Relaxed surfaces of Sn4ZrGa2O13 (P2/m)

Miller indices refer to the conventional cell with roughly a = 28.8 Å, b = 3.2 Å, c = 10.6 Å, beta = 98.4°. A slab's termination, or an adsorbate's site, needn't be the most stable one. Unless it was free, the lattice is the bulk crystal's, which may come from another functional.

A (100) slab (8 Ga, 52 O, 16 Sn and 4 Zr atoms), relaxed in r2SCAN with the first 54 atoms held:
80
Lattice="3.1808 0 0 0 10.7023 0 0 0 42.1908" pbc="T T F"
O 1.59 5.418 11.998
O 0 10.194 12.194
Zr 0 6.682 12.465
O 0 3.105 12.653
O 1.59 7.881 13.033
Zr 1.59 9.963 13.517
O 1.59 1.218 14.058
Ga 0 2.326 14.424
O 0 5.846 14.431
O 0 9.694 14.858
O 1.59 3.473 15.211
Ga 1.59 5.327 15.216
O 0 1.631 16.397
Ga 0 10.487 16.524
O 1.59 6.18 16.86
Ga 1.59 2.815 17.142
O 1.59 9.91 17.281
O 0 3.912 17.516
Sn 0 5.837 18.162
O 0 7.855 18.662
O 1.59 1.963 18.883
Sn 1.59 9.068 19.179
O 1.59 5.548 19.43
O 0 10.314 19.585
Sn 0 1.616 20.15
O 0 3.563 20.849
O 1.59 8.374 21.105
Sn 1.59 4.787 21.334
O 1.59 1.202 21.415
O 0 6.021 21.784
Sn 0 7.995 22.365
O 0 9.973 22.949
O 1.59 4.095 23.268
Sn 1.59 0.52 23.365
O 1.59 7.613 23.61
O 0 1.746 23.826
Sn 0 3.693 24.517
O 0 5.67 25.12
O 1.59 10.54 25.325
Sn 1.59 6.913 25.544
O 1.59 3.286 25.763
O 0 8.156 25.968
Sn 0 10.133 26.571
O 0 1.377 27.262
O 1.59 6.213 27.478
Sn 1.59 2.604 27.723
O 1.59 9.731 27.82
O 0 3.853 28.139
Sn 0 5.831 28.723
O 0 7.805 29.304
O 1.59 1.922 29.673
Sn 1.59 9.039 29.754
O 1.59 5.451 29.983
O 0 10.263 30.239
O 1.59 3.444 7.668
O 0 8.135 7.969
O 0 0.898 8.235
Ga 1.59 1.798 8.297
Ga 0 4.57 8.359
O 1.59 5.675 8.474
Zr 1.59 7.648 9.016
O 1.59 9.708 9.783
O 0 3.836 10.106
Zr 0 0.059 10.253
O 1.59 1.58 10.407
O 0 7.359 10.549
Sn 1.59 3.494 11.38
Sn 0 1.466 30.906
O 1.59 8.427 31.694
O 0 3.446 31.797
Sn 1.59 4.921 31.937
O 1.59 1.171 32.168
O 0 6.042 32.269
Sn 0 8.023 33.096
O 0 9.976 33.752
Ga 1.59 0.344 33.892
Ga 0 3.167 33.875
O 1.59 4.099 33.89
O 1.59 7.497 34.152
O 0 1.532 34.542

A (10-1) slab (8 Ga, 52 O, 16 Sn and 4 Zr atoms), relaxed in r2SCAN:
80
Lattice="3.1808 0 0 0 29.2024 0 0 0 26.5696" pbc="T T F"
O 0 25.983 7.402
O 1.59 7.071 7.986
O 0 9.605 8.124
Ga 0 7.74 8.515
O 0 21.527 8.511
O 1.59 3.139 8.617
Sn 1.59 25.709 8.556
Zr 1.59 10.781 8.834
O 0 12.088 8.937
O 1.59 14.597 9.316
Sn 0 4.021 9.47
O 1.59 27.557 9.542
Sn 1.59 21.044 9.628
O 0 24.973 9.761
O 1.59 5.169 10.189
Zr 0 13.846 10.202
O 0 7.647 10.458
Sn 0 28.499 10.498
O 1.59 9.968 10.572
O 0 20.12 10.648
O 1.59 22.739 10.805
O 1.59 0.468 10.977
O 0 2.824 11.184
Ga 1.59 6.678 11.373
O 1.59 12.971 11.43
Sn 0 23.84 11.487
Ga 0 9.314 11.611
O 0 15.553 11.557
O 1.59 17.983 11.828
Ga 1.59 16.138 12.215
O 1.59 24.986 12.174
O 0 27.374 12.158
Sn 1.59 2.198 12.291
O 0 5.971 12.356
O 1.59 8.332 12.523
Sn 0 19.121 12.472
O 0 10.827 12.735
O 1.59 20.388 13.009
O 0 1.263 13.271
Sn 1.59 12.068 13.285
O 0 22.872 13.299
Sn 1.59 26.669 13.285
O 1.59 3.747 13.56
O 0 13.308 13.835
O 1.59 15.803 14.047
Sn 0 5.014 14.098
O 0 18.165 14.214
Sn 1.59 21.938 14.279
Ga 1.59 7.998 14.354
O 0 25.964 14.412
O 1.59 28.352 14.395
O 1.59 6.153 14.742
O 0 8.582 15.012
Ga 0 14.821 14.958
Sn 0 0.295 15.083
O 1.59 11.165 15.14
Ga 1.59 17.457 15.196
O 0 21.312 15.386
O 1.59 23.668 15.593
O 1.59 1.396 15.765
O 0 4.016 15.921
O 1.59 14.167 15.997
O 0 16.488 16.112
Sn 0 24.839 16.072
Zr 0 10.289 16.368
O 1.59 18.967 16.381
O 0 28.365 16.809
Sn 1.59 3.091 16.941
O 1.59 25.781 17.027
Sn 0 20.115 17.099
O 1.59 9.539 17.254
O 0 12.047 17.633
Zr 1.59 13.354 17.736
O 1.59 20.997 17.953
Sn 1.59 27.629 18.014
O 0 2.608 18.059
Ga 0 16.395 18.055
O 0 14.53 18.446
O 1.59 17.064 18.584
O 0 27.355 19.168

A (001) slab (8 Ga, 52 O, 16 Sn and 4 Zr atoms), relaxed in r2SCAN with the first 38 atoms held:
80
Lattice="3.1808 0 0 0 28.6243 0 0 0 27.4937" pbc="T T F"
Zr 1.59 13.742 11.513
O 0 26.432 11.464
O 0 15.084 11.567
O 1.59 10.003 11.959
Zr 0 17.108 12.042
O 1.59 21.531 11.958
Sn 0 22.867 12.126
O 1.59 24.161 12.245
Ga 0 10.831 12.431
O 0 19.167 12.61
O 0 7.774 12.665
Sn 1.59 26.15 12.747
O 0 4.394 12.772
Ga 1.59 20.014 13.021
O 1.59 28.159 13.177
Sn 0 0.826 13.41
O 1.59 16.812 13.357
O 1.59 13.464 13.525
O 1.59 2.114 13.648
O 0 25.831 14.024
Sn 1.59 4.147 14.065
O 0 22.481 14.119
O 0 11.201 14.244
O 1.59 6.17 14.483
Sn 0 7.479 14.726
Ga 0 13.249 14.671
O 1.59 8.78 14.902
O 1.59 20.255 14.859
O 0 15.107 15.21
O 0 3.853 15.341
Ga 1.59 22.256 15.257
O 0 0.398 15.431
Sn 1.59 16.437 15.386
Ga 1.59 10.619 15.516
O 0 17.767 15.563
O 1.59 12.62 15.913
O 1.59 24.094 15.871
Sn 0 25.396 16.047
O 0 23.218 7.513
Sn 1.59 23.381 8.703
O 0 1.606 8.777
O 1.59 25.451 8.956
O 1.59 27.935 9.433
Sn 0 26.693 9.491
Sn 1.59 1.435 9.946
O 0 8.304 10.1
O 0 23.139 10.071
O 1.59 3.503 10.348
Sn 0 4.718 10.802
O 1.59 5.973 10.758
O 1.59 17.381 10.863
Sn 1.59 8.058 11.26
O 0 12.393 11.318
O 0 1.134 11.357
Ga 0 19.629 16.013
O 0 21.668 16.483
O 1.59 26.581 16.495
O 0 10.372 16.618
O 0 7.112 16.783
Sn 1.59 0.097 16.854
O 1.59 19.404 17.217
O 1.59 2.193 17.301
Sn 0 3.479 17.307
O 1.59 16.157 17.421
Ga 1.59 13.045 17.744
O 1.59 4.673 17.752
O 0 28.479 18
Sn 1.59 6.776 18.196
O 0 13.771 18.183
Ga 0 22.238 18.341
Sn 0 10.115 18.556
O 1.59 23.05 18.596
O 1.59 8.863 18.806
O 1.59 11.432 18.82
Zr 0 15.877 18.895
Zr 1.59 19.262 19.126
O 0 6.489 19.337
O 0 17.974 19.44
O 0 20.608 19.363
O 1.59 15.453 19.974

A (101) slab (16 Ga, 104 O, 32 Sn and 8 Zr atoms), relaxed in r2SCAN with the first 126 atoms held:
160
Lattice="3.1808 0 0 0 31.8591 0 0 0 38.584" pbc="T T F"
Zr 1.59 16.966 11.772
O 1.59 30.78 11.96
O 0 15.649 12.143
O 0 11.426 12.235
Sn 0 29.465 12.166
O 1.59 28.179 12.434
O 1.59 20.475 12.488
Ga 1.59 26.241 12.467
O 1.59 24.222 12.759
O 0 1.166 12.982
O 0 4.68 13.227
O 1.59 13.59 13.437
Sn 1.59 11.517 13.551
Ga 0 14.527 13.607
O 1.59 9.486 13.809
O 1.59 17.375 13.762
O 0 26.116 13.86
Sn 0 8.191 14.044
Ga 0 24.043 14.139
O 0 29.873 14.208
O 1.59 6.909 14.27
O 0 22.111 14.25
Sn 1.59 4.868 14.527
Sn 1.59 20.798 14.527
O 1.59 2.827 14.783
O 0 11.722 14.845
O 0 19.485 14.803
Ga 0 17.553 14.914
Sn 0 1.545 15.009
O 1.59 0.25 15.244
O 0 15.479 15.193
O 1.59 24.221 15.291
Ga 0 27.069 15.447
Sn 1.59 30.079 15.502
O 1.59 28.006 15.616
O 0 5.056 15.826
O 0 8.571 16.071
O 1.59 17.374 16.294
O 1.59 13.416 16.619
Ga 1.59 15.355 16.586
O 1.59 21.12 16.565
O 0 30.169 16.818
Sn 0 12.131 16.887
O 0 25.946 16.91
O 0 1.925 17.031
O 1.59 10.815 17.093
Zr 1.59 24.629 17.281
Sn 1.59 8.769 17.373
O 1.59 6.713 17.657
O 0 15.521 17.734
O 0 23.346 17.677
Sn 0 5.419 17.861
Ga 1.59 18.213 17.948
Zr 0 21.279 17.903
O 1.59 4.123 18.071
O 0 19.148 18.053
Sn 1.59 2.086 18.335
O 1.59 0.044 18.523
O 0 8.916 18.674
Sn 0 30.643 18.843
O 0 12.394 18.939
O 1.59 29.327 19.129
O 1.59 21.318 19.229
O 1.59 25.145 19.355
O 1.59 17.137 19.455
O 0 2.211 19.645
Sn 0 15.821 19.741
O 0 5.688 19.91
O 1.59 14.561 20.061
Sn 1.59 12.518 20.249
O 1.59 10.481 20.513
O 0 27.316 20.531
Ga 1.59 28.25 20.636
Sn 0 9.186 20.723
Zr 0 25.184 20.681
O 1.59 7.892 20.927
O 0 23.118 20.907
O 0 30.943 20.85
Sn 1.59 5.836 21.211
Zr 1.59 21.835 21.303
O 1.59 3.789 21.491
O 0 12.679 21.553
Sn 0 2.474 21.697
O 0 20.518 21.674
O 0 16.294 21.766
O 1.59 1.188 21.965
O 1.59 25.343 22.019
Ga 1.59 31.109 21.998
O 1.59 29.09 22.29
O 0 6.034 22.513
O 0 9.549 22.758
O 1.59 18.458 22.968
Sn 1.59 16.385 23.082
Ga 0 19.395 23.138
O 1.59 14.354 23.34
O 1.59 22.243 23.293
O 0 30.984 23.391
Sn 0 13.059 23.575
O 0 2.882 23.739
Ga 0 28.911 23.67
O 1.59 11.777 23.801
O 0 26.979 23.781
Sn 1.59 9.736 24.058
Sn 1.59 25.666 24.058
O 1.59 7.695 24.314
O 0 24.353 24.334
O 0 16.59 24.376
Ga 0 22.421 24.445
Sn 0 6.413 24.54
O 0 20.348 24.724
O 1.59 5.118 24.775
O 1.59 29.089 24.822
Ga 0 0.078 24.978
Sn 1.59 3.088 25.033
O 1.59 1.015 25.147
O 0 9.924 25.357
O 0 13.439 25.602
O 1.59 22.242 25.825
Ga 1.59 20.223 26.117
O 1.59 25.988 26.096
O 1.59 18.284 26.15
O 0 3.178 26.349
Sn 0 16.999 26.418
O 0 30.814 26.441
O 1.59 15.683 26.624
Zr 1.59 29.497 26.812
O 0 29.232 7.528
O 1.59 1.725 7.747
Sn 0 0.728 8.42
O 1.59 26.993 8.733
Sn 1.59 29.21 8.712
O 1.59 31.293 8.906
Sn 0 25.899 9.394
O 1.59 24.546 9.567
O 1.59 20.264 9.846
O 0 29.092 10.157
O 0 1.261 10.456
O 0 22.494 10.912
Zr 0 20.31 11
O 0 18.074 11.114
Ga 1.59 23.362 11.094
O 0 26.127 11.338
Sn 1.59 0.908 11.727
Sn 1.59 13.696 26.857
O 0 20.336 27.246
Ga 1.59 23.101 27.49
O 0 28.39 27.47
Zr 0 26.153 27.584
O 0 23.969 27.672
O 0 13.343 28.128
O 0 17.371 28.427
O 1.59 26.199 28.738
O 1.59 21.918 29.017
Sn 0 20.564 29.19
O 1.59 15.17 29.678
Sn 1.59 17.253 29.872
O 1.59 19.47 29.851
Sn 0 13.876 30.164
O 1.59 12.879 30.837
O 0 17.232 31.056
